Relaxed crystal structures

AgZnGaSe3 (Cm), relaxed in r2SCAN+rVV10:
{"group": "Cm", "cell": {"a": 13.524, "b": 3.984, "c": 5.9, "beta": 116.03}, "sites": [["Ag", "2a", 0, 0, 0], ["Zn", "2a", 0.3318, 0, 0.345], ["Ga", "2a", 0.6635, 0, 0.6589], ["Se", "2a", 0.1752, 0, 0.9169], ["Se", "2a", 0.4972, 0, 0.2873], ["Se", "2a", 0.8212, 0, 0.5713]]}

Cu2ZnSnTeSe3 (Cm), relaxed in r2SCAN+rVV10:
{"group": "Cm", "cell": {"a": 8.192, "b": 8.128, "c": 7.076, "beta": 125.21}, "sites": [["Cu", "4b", 0, 0.2362, 0], ["Zn", "2a", 0.5027, 0, 0.5233], ["Sn", "2a", 0.0185, 0, 0.5169], ["Te", "2a", 0.6073, 0, 0.2358], ["Se", "2a", 0.1361, 0, 0.2477], ["Se", "4b", 0.1408, 0.258, 0.7822]]}

Cu2ZnSnTeSe3 (P1), relaxed in r2SCAN+rVV10:
{"group": "P1", "cell": {"a": 5.778, "b": 5.776, "c": 7.057, "alpha": 65.95, "beta": 65.85, "gamma": 89.75}, "sites": [["Cu", "1a", 0.994, 0.994, 0.988], ["Cu", "1a", 0.7294, 0.2553, 0.5146], ["Zn", "1a", 0.2575, 0.7323, 0.5105], ["Sn", "1a", 0.5116, 0.51, 0.9971], ["Te", "1a", 0.0934, 0.1055, 0.265], ["Se", "1a", 0.6404, 0.6306, 0.26], ["Se", "1a", 0.3704, 0.8936, 0.7417], ["Se", "1a", 0.8881, 0.3636, 0.7404]]}

AgZnGaSe3 (I-42d), relaxed in r2SCAN+rVV10:
{"group": "I-42d", "cell": {"a": 5.848, "c": 33.341}, "sites": [["Zn", "4a", 0, 0, 0], ["Zn", "4b", 0, 0, 0.5], ["Ag", "8c", 0, 0, 0.1696], ["Ga", "8c", 0, 0, 0.3338], ["Se", "8d", 0.2699, 0.25, 0.125], ["Se", "16e", 0.2661, 0.7702, 0.0398]]}
